Relaxed structures from a DFT study of these cases:
- HfCl4 adsorbed on a full inhibitor layer of aniline (bound by aniline + OH* → C6H6N* + H2O; 3.8 per nm²) on a disordered RuO2 layer on Ru(0001), with 3.8 OH per nm² (a model of ruthenium's native oxide)
- the reaction [C6H6N]* + HfCl4 → Cl* + [C6H6N]HfCl3 at a full inhibitor layer of aniline (bound by aniline + OH* → C6H6N* + H2O; 3.8 per nm²) on a disordered RuO2 layer on Ru(0001), with 3.8 OH per nm² (a model of ruthenium's native oxide)
- the reaction HfCl4 → HfCl3* + Cl* at a full inhibitor layer of aniline (bound by aniline + OH* → C6H6N* + H2O; 3.8 per nm²) on a disordered RuO2 layer on Ru(0001), with 3.8 OH per nm² (a model of ruthenium's native oxide)
- HfCl4 adsorbed on a full inhibitor layer of aniline (bound by aniline + OH* → C6H6N* + H2O; 3.8 per nm²), less one molecule per cell, on a disordered RuO2 layer on Ru(0001), with 3.8 OH per nm² (a model of ruthenium's native oxide)
- the reaction HfCl4 → HfCl3* + Cl* at a full inhibitor layer of aniline (bound by aniline + OH* → C6H6N* + H2O; 3.8 per nm²), less one molecule per cell, on a disordered RuO2 layer on Ru(0001), with 3.8 OH per nm² (a model of ruthenium's native oxide)

They can include metastable forms and reference structures, such as a clean host or a free molecule. Learned potentials proposed many of the starting structures, and made any amorphous part.

A slab (C30H31N5O30Ru91, net moment 3.5 μB), relaxed in r2SCAN+rVV10 with the first 25 atoms held:
187
Lattice="13.485 0 0 -6.7425 11.6784 0 0 0 27.5" pbc="T T F"
Ru 1.348 0.779 6
Ru 4.045 0.779 6
Ru 6.742 0.779 6
Ru 9.439 0.779 6
Ru 12.136 0.779 6
Ru 0 3.114 6
Ru 2.697 3.114 6
Ru 5.394 3.114 6
Ru 8.091 3.114 6
Ru 10.788 3.114 6
Ru -1.349 5.45 6
Ru 1.348 5.45 6
Ru 4.045 5.45 6
Ru 6.742 5.45 6
Ru 9.439 5.45 6
Ru -2.697 7.786 6
Ru 0 7.786 6
Ru 2.697 7.786 6
Ru 5.394 7.786 6
Ru 8.091 7.786 6
Ru -4.046 10.121 6
Ru -1.349 10.121 6
Ru 1.348 10.121 6
Ru 4.045 10.121 6
Ru 6.742 10.121 6
Ru 5.377 1.556 8.042
Ru -1.351 3.901 8.042
Ru 1.34 3.897 8.023
Ru 4.029 3.903 8.04
Ru 6.742 3.874 8.035
Ru 9.428 3.877 8.011
Ru -2.677 6.228 8.026
Ru -0.023 6.247 8.036
Ru 2.723 6.243 8.045
Ru 8.086 6.249 8.046
Ru -1.356 8.566 8.043
Ru 1.356 8.57 8.033
Ru 6.744 8.556 8.03
Ru -5.376 10.916 8.042
Ru -2.707 10.907 8.035
Ru -0.001 10.894 8.049
Ru 0.005 1.542 8.076
Ru 8.102 1.548 8.075
Ru 10.799 1.534 8.06
Ru 2.678 1.564 8.078
Ru 5.403 6.228 8.061
Ru -4.044 8.552 8.06
Ru 4.081 8.589 8.089
Ru 2.714 10.874 8.078
Ru 5.393 10.915 8.071
Ru 9.447 5.435 10.03
Ru 1.335 5.52 10.021
Ru 6.682 0.752 10.108
Ru 5.428 3.072 10.096
Ru 10.705 3.055 10.057
Ru -0.044 3.184 10.073
Ru 2.585 3.168 10.146
Ru 6.78 5.371 10.082
Ru 4.088 5.466 10.131
Ru -2.7 7.726 10.107
Ru -0.022 7.808 10.1
Ru 2.772 7.794 10.115
Ru 1.252 10.042 10.129
Ru -3.961 10.072 10.121
Ru -1.302 10.151 10.116
Ru 6.821 10.21 10.057
Ru 1.329 0.816 10.188
Ru 9.46 0.827 10.177
Ru 12.181 0.849 10.217
Ru 4.029 0.868 10.156
Ru 8.098 3.025 10.183
Ru -1.308 5.462 10.196
Ru 5.423 7.702 10.191
Ru 8.157 7.783 10.163
Ru 4.233 10.073 10.289
O 2.58 10.76 11.396
O 9.462 2.38 11.626
O -0.739 4.239 11.753
O 9.525 5.1 11.932
O -2.939 9.826 11.902
O 6.483 0.75 12.022
O 1.134 6.029 11.98
O 4.009 1.381 12.076
O 2.234 3.407 12.118
O 6.911 4.848 12.084
O 2.942 7.966 12.098
O 1.32 0.992 12.241
O 11.995 1.226 12.172
O 5.619 7.451 12.162
O 8.385 7.605 12.21
Ru 6.814 8.958 12.248
O 5.064 10.002 12.234
Ru 4.166 3.32 12.332
O 4.047 5.334 12.253
Ru 6.646 2.738 12.373
Ru 6.48 11.437 12.394
Ru -3.887 11.553 12.459
Ru -0.332 7.419 12.616
Ru 1.589 9.348 12.628
Ru -3.052 7.974 12.681
Ru -0.944 10.473 12.704
Ru -2.178 5.439 12.751
O -5.458 10.317 12.941
Ru 0.848 4.472 13.119
Ru 8.218 5.769 13.253
Ru 5.707 5.876 13.343
Ru 2.592 6.398 13.261
O -1.426 8.683 13.518
Ru 9.114 2.912 13.595
O 5.421 3.781 13.734
O 10.902 3.751 13.657
O 0.657 10.618 13.664
H 7.585 0.902 13.849
O -0.552 5.785 13.782
O 1.195 7.823 13.799
O 0.102 2.969 13.894
O -3.448 6.462 13.87
O 7.431 1.855 14.031
H 4.402 7.922 14.033
N -2.489 11.314 13.995
Ru 11.966 2.083 14.145
H 4.644 0.547 14.239
O 10.114 1.479 14.211
N 12.581 0.094 14.415
N 4.277 6.969 14.385
H -4.375 9.445 14.443
H 4.97 11.235 14.425
H 2.988 4.12 14.541
O 8.325 4.262 14.525
O 7.011 6.656 14.486
N 2.232 4.808 14.593
C -2.631 10.497 15.14
H 1.305 1.305 15.212
C -3.586 9.477 15.186
C 6.636 11.397 15.51
H 10.666 4.657 15.604
H 0.663 6.684 15.718
C 1.028 0.467 15.843
C 4.169 7.01 15.799
H 3.032 8.834 15.774
C 1.732 4.829 15.917
N 11.958 2.329 16.051
H 5.246 5.181 16.122
H 5.389 9.727 16.057
H -0.968 11.416 16.148
H -4.345 7.796 16.248
C -3.595 8.578 16.244
C -1.723 10.636 16.193
C 6.261 10.318 16.318
H 2.712 2.984 16.409
C 0.899 5.853 16.369
C 3.486 8.07 16.399
H 12.475 1.583 16.514
C 10.658 4.31 16.626
C 4.708 5.999 16.59
C 2.047 3.765 16.766
C 1.734 0.165 16.998
C 11.318 3.113 16.963
C -1.745 9.736 17.247
H 2.607 0.751 17.261
H 9.476 5.934 17.324
C -2.669 8.692 17.271
C 6.978 10.022 17.467
C 10.006 5.033 17.607
C 0.379 5.791 17.653
C 3.357 8.124 17.779
C -5.405 10.794 17.821
C 1.52 3.712 18.047
C 4.564 6.054 17.97
H -0.274 6.586 17.994
H -1.022 9.839 18.048
H -2.67 7.983 18.09
H 6.666 9.186 18.083
H 2.824 8.95 18.234
C 11.333 2.702 18.318
C 0.681 4.727 18.495
H 11.854 1.786 18.58
H 4.981 5.26 18.578
C 3.894 7.114 18.57
H 1.764 2.877 18.694
H -4.843 10.566 18.717
C 10.016 4.616 18.936
C 10.693 3.447 19.286
H 0.261 4.685 19.492
H 3.783 7.148 19.647
H 9.5 5.194 19.693
H 10.711 3.116 20.317

A slab (C30H31N5O30Ru91, net moment 3.5 μB), relaxed in r2SCAN+rVV10 with the first 25 atoms held:
187
Lattice="13.485 0 0 -6.7425 11.6784 0 0 0 27.5" pbc="T T F"
Ru 1.348 0.779 6
Ru 4.045 0.779 6
Ru 6.742 0.779 6
Ru 9.439 0.779 6
Ru 12.136 0.779 6
Ru 0 3.114 6
Ru 2.697 3.114 6
Ru 5.394 3.114 6
Ru 8.091 3.114 6
Ru 10.788 3.114 6
Ru -1.349 5.45 6
Ru 1.348 5.45 6
Ru 4.045 5.45 6
Ru 6.742 5.45 6
Ru 9.439 5.45 6
Ru -2.697 7.786 6
Ru 0 7.786 6
Ru 2.697 7.786 6
Ru 5.394 7.786 6
Ru 8.091 7.786 6
Ru -4.046 10.121 6
Ru -1.349 10.121 6
Ru 1.348 10.121 6
Ru 4.045 10.121 6
Ru 6.742 10.121 6
Ru 5.377 1.555 8.041
Ru -1.352 3.9 8.042
Ru 1.34 3.897 8.023
Ru 4.029 3.904 8.04
Ru 6.742 3.874 8.035
Ru 9.428 3.877 8.01
Ru -2.677 6.228 8.026
Ru -0.023 6.247 8.036
Ru 2.723 6.243 8.045
Ru 8.086 6.248 8.046
Ru -1.356 8.566 8.043
Ru 1.356 8.569 8.033
Ru 6.744 8.556 8.03
Ru -5.376 10.916 8.041
Ru -2.707 10.907 8.036
Ru -0.002 10.893 8.05
Ru 0.005 1.541 8.076
Ru 8.102 1.547 8.075
Ru 10.799 1.534 8.06
Ru 2.678 1.564 8.078
Ru 5.404 6.228 8.06
Ru -4.044 8.552 8.059
Ru 4.081 8.588 8.089
Ru 2.713 10.873 8.079
Ru 5.393 10.915 8.071
Ru 9.447 5.435 10.03
Ru 1.336 5.52 10.021
Ru 6.682 0.753 10.108
Ru 5.428 3.071 10.095
Ru 10.706 3.055 10.056
Ru -0.044 3.184 10.073
Ru 2.586 3.168 10.146
Ru 6.78 5.371 10.082
Ru 4.089 5.466 10.131
Ru -2.7 7.726 10.107
Ru -0.021 7.808 10.102
Ru 2.772 7.794 10.115
Ru 1.251 10.041 10.13
Ru -3.964 10.072 10.12
Ru -1.303 10.15 10.119
Ru 6.821 10.211 10.057
Ru 1.328 0.816 10.188
Ru 9.46 0.827 10.176
Ru 12.181 0.848 10.217
Ru 4.028 0.868 10.157
Ru 8.097 3.026 10.181
Ru -1.308 5.46 10.194
Ru 5.423 7.702 10.191
Ru 8.157 7.783 10.162
Ru 4.234 10.072 10.289
O 2.579 10.76 11.396
O 9.463 2.381 11.628
O -0.732 4.239 11.753
O 9.528 5.098 11.932
O -2.928 9.827 11.896
O 6.483 0.751 12.023
O 1.14 6.03 11.981
O 4.011 1.381 12.077
O 2.236 3.408 12.117
O 6.912 4.846 12.082
O 2.946 7.967 12.099
O 1.322 0.993 12.241
O 11.994 1.224 12.174
O 5.619 7.452 12.161
O 8.386 7.606 12.208
Ru 6.815 8.959 12.248
O 5.065 10.003 12.234
Ru 4.167 3.319 12.333
O 4.049 5.333 12.253
Ru 6.646 2.739 12.372
Ru 6.482 11.437 12.394
Ru -3.886 11.552 12.456
Ru -0.325 7.421 12.617
Ru 1.594 9.349 12.63
Ru -2.174 5.441 12.748
Ru -3.05 7.977 12.682
Ru -0.94 10.475 12.706
O -5.455 10.317 12.939
Ru 0.852 4.473 13.12
Ru 8.221 5.77 13.251
Ru 5.71 5.876 13.342
Ru 2.597 6.399 13.262
O -1.422 8.684 13.516
Ru 9.123 2.911 13.589
O 5.424 3.776 13.734
O 10.91 3.753 13.656
O 0.66 10.617 13.668
H 7.589 0.904 13.844
O -0.55 5.787 13.781
O 1.201 7.823 13.802
O 0.112 2.97 13.895
O -3.444 6.462 13.867
O 7.438 1.857 14.025
H 4.408 7.922 14.048
N -2.491 11.309 13.996
Ru 11.974 2.085 14.141
H 4.639 0.542 14.245
O 10.117 1.49 14.228
N 12.581 0.094 14.414
N 4.283 6.965 14.39
H -4.382 9.44 14.439
H 4.966 11.241 14.419
H 2.994 4.122 14.543
O 8.33 4.262 14.518
O 7.015 6.658 14.484
N 2.235 4.808 14.596
C -2.635 10.487 15.137
H 1.315 1.283 15.218
C -3.589 9.466 15.18
C 6.629 11.388 15.51
H 10.651 4.648 15.614
H 0.651 6.67 15.723
C 1.028 0.447 15.847
C 4.176 6.988 15.805
H 3.042 8.815 15.805
C 1.729 4.819 15.917
H 5.366 9.728 16.049
N 11.975 2.339 16.051
H 5.252 5.154 16.103
H -0.969 11.399 16.147
H -4.348 7.78 16.235
C -3.599 8.563 16.234
C -1.725 10.62 16.19
C 6.242 10.311 16.314
H 2.717 2.977 16.404
C 0.886 5.835 16.37
C 3.493 8.04 16.42
H 12.516 1.609 16.511
C 10.626 4.285 16.63
C 4.714 5.966 16.581
C 2.044 3.751 16.761
C 1.728 0.135 17.004
C 11.305 3.097 16.963
C -1.748 9.716 17.241
H 2.607 0.711 17.269
H 9.4 5.876 17.326
C -2.672 8.672 17.26
C 6.954 10.005 17.463
C 9.943 4.983 17.607
C 0.354 5.759 17.648
C 3.36 8.072 17.799
C -5.422 10.765 17.822
C 1.505 3.684 18.036
C 4.565 5.999 17.962
H -0.308 6.546 17.989
H -1.023 9.815 18.041
H -2.673 7.959 18.076
H 6.632 9.17 18.076
C 11.306 2.67 18.313
H 2.824 8.891 18.265
C 0.655 4.689 18.484
H 11.843 1.762 18.572
H 4.979 5.196 18.559
C 3.892 7.049 18.577
H 1.749 2.846 18.679
H -4.864 10.529 18.719
C 9.937 4.548 18.93
C 10.633 3.389 19.278
H 0.224 4.636 19.477
H 9.393 5.102 19.685
H 3.776 7.065 19.653
H 10.639 3.044 20.305

A slab (C30Cl4H31HfN5O30Ru91, net moment 2.4 μB), relaxed in r2SCAN+rVV10 with the first 25 atoms held:
192
Lattice="13.485 0 0 -6.7425 11.6784 0 0 0 27.5" pbc="T T F"
Ru 1.348 0.779 6
Ru 4.045 0.779 6
Ru 6.742 0.779 6
Ru 9.439 0.779 6
Ru 12.136 0.779 6
Ru 0 3.114 6
Ru 2.697 3.114 6
Ru 5.394 3.114 6
Ru 8.091 3.114 6
Ru 10.788 3.114 6
Ru -1.349 5.45 6
Ru 1.348 5.45 6
Ru 4.045 5.45 6
Ru 6.742 5.45 6
Ru 9.439 5.45 6
Ru -2.697 7.786 6
Ru 0 7.786 6
Ru 2.697 7.786 6
Ru 5.394 7.786 6
Ru 8.091 7.786 6
Ru -4.046 10.121 6
Ru -1.349 10.121 6
Ru 1.348 10.121 6
Ru 4.045 10.121 6
Ru 6.742 10.121 6
Ru 5.391 1.547 8.023
Ru -1.351 3.899 8.045
Ru 1.339 3.896 8.036
Ru 4.025 3.899 8.037
Ru 6.746 3.891 8.037
Ru 9.434 3.887 8.011
Ru -2.687 6.223 8.033
Ru -0.024 6.242 8.033
Ru -4.046 8.549 8.044
Ru -1.352 8.57 8.04
Ru 1.358 8.566 8.029
Ru 6.742 8.56 8.022
Ru -5.383 10.919 8.036
Ru -2.706 10.892 8.032
Ru 0.003 1.547 8.071
Ru 8.098 1.54 8.066
Ru 10.797 1.538 8.059
Ru 2.674 1.579 8.068
Ru 2.733 6.227 8.06
Ru 5.404 6.206 8.092
Ru 8.077 6.233 8.067
Ru 4.077 8.585 8.075
Ru -0.004 10.889 8.061
Ru 2.713 10.871 8.085
Ru 5.393 10.916 8.065
Ru 1.328 5.524 10.033
Ru 6.692 0.757 10.123
Ru 4.039 0.871 10.094
Ru 5.471 3.054 10.066
Ru 10.708 3.063 10.06
Ru -0.045 3.192 10.08
Ru 6.774 5.374 10.15
Ru 9.433 5.428 10.069
Ru -2.698 7.735 10.089
Ru -0.016 7.801 10.092
Ru 2.773 7.789 10.097
Ru 8.158 7.78 10.14
Ru 1.247 10.035 10.136
Ru -4.005 10.077 10.099
Ru 6.82 10.235 10.057
Ru 1.331 0.826 10.184
Ru 9.461 0.839 10.169
Ru 12.186 0.849 10.211
Ru 8.113 3.026 10.163
Ru 2.555 3.163 10.187
Ru 4.11 5.446 10.215
Ru -1.312 5.453 10.199
Ru 5.423 7.705 10.162
Ru -1.316 10.143 10.157
Ru 4.243 10.069 10.282
O 2.602 10.781 11.371
O 9.441 2.388 11.616
O -0.716 4.252 11.766
O -2.825 9.878 11.81
O 4.026 1.345 11.955
O 9.455 5.09 12.005
O 1.176 6.038 12.005
O 2.955 8.022 12.05
O 6.547 0.837 12.068
O 5.662 7.458 12.093
O 1.343 1.01 12.246
O 12.028 1.252 12.152
Ru 4.134 3.341 12.197
O 2.161 3.48 12.15
O 8.431 7.672 12.155
Ru 6.832 8.984 12.243
O 5.078 10.016 12.245
Ru 6.629 2.817 12.276
O 6.824 4.914 12.289
O 4.127 5.335 12.41
Ru -3.882 11.542 12.42
Ru 6.502 11.457 12.394
Ru -0.287 7.468 12.586
Ru -3.007 8.044 12.635
Ru 1.633 9.42 12.633
Ru -2.193 5.48 12.743
Ru -0.881 10.566 12.734
O -5.434 10.328 12.939
Ru 0.824 4.531 13.19
Ru 8.217 5.944 13.295
Ru 2.616 6.482 13.282
Ru 9.135 2.999 13.546
Ru 5.737 6.12 13.547
O -1.383 8.748 13.463
O 10.906 3.751 13.604
H 4.339 8.177 13.74
O 0.682 10.642 13.708
O -0.575 5.872 13.775
O -3.412 6.563 13.845
O 1.224 7.883 13.765
N -2.473 11.288 13.948
O 0.07 3.048 13.986
O 10.1 1.507 14.067
Ru 11.953 2.079 14.139
H 4.53 0.571 14.192
O 7.229 2.258 14.216
H 7.295 1.294 14.333
N 4.244 7.348 14.334
N 12.649 0.124 14.429
O 7.128 7.12 14.404
H -4.317 9.356 14.449
Cl 3.991 2.607 14.452
H 5.083 11.203 14.521
O 8.408 4.426 14.611
H 2.867 4.31 14.749
N 2.156 5.049 14.712
H 1.426 1.438 14.932
O 5.766 4.799 14.896
H 3.086 9.625 14.956
C -2.649 10.538 15.136
C -3.583 9.505 15.236
H -1.815 4.85 15.461
C 6.782 11.575 15.517
C 1.172 0.702 15.685
H 0.77 7.199 15.656
C 4.008 7.801 15.657
C 3.367 9.035 15.828
N 11.88 2.259 16.047
Hf 6.975 3.748 16.045
C 1.708 5.294 16.031
C -1.814 10.825 16.22
H -1.094 11.635 16.151
H 5.607 9.969 16.343
C 1.018 6.453 16.396
C -3.669 8.752 16.399
H 11.976 1.36 16.518
C -1.963 4.597 16.499
H -4.408 7.96 16.463
C 6.464 10.616 16.484
H 4.862 6.098 16.636
H 2.576 3.455 16.723
C 1.931 0.586 16.839
C 4.364 7.048 16.772
Cl 8.573 2.054 16.871
C -1.824 3.26 16.921
H 2.809 1.21 16.966
C 2.024 4.34 17.007
H -2.408 6.585 17.077
C 3.079 9.51 17.098
H 2.578 10.465 17.211
C -2.292 5.565 17.416
C -1.909 10.075 17.38
Cl 5.255 2.795 17.451
Cl 7.612 5.517 17.491
C -2.833 9.037 17.472
C 7.227 10.517 17.639
C 0.688 6.66 17.725
C -5.164 11.353 17.83
C 4.094 7.54 18.042
H 0.173 7.574 18
C 3.452 8.762 18.212
H -1.264 10.313 18.218
C 11.527 2.943 18.298
C 1.669 4.55 18.329
H -2.918 8.467 18.39
H 6.96 9.777 18.385
H 11.642 1.91 18.611
C 1.007 5.717 18.696
H -4.571 11.28 18.732
C -2.464 5.241 18.761
H 4.386 6.95 18.903
H 1.93 3.807 19.073
C 11.204 3.927 19.2
H 3.238 9.131 19.208
H -2.741 6.011 19.472
H 0.742 5.89 19.732
H 11.072 3.68 20.246
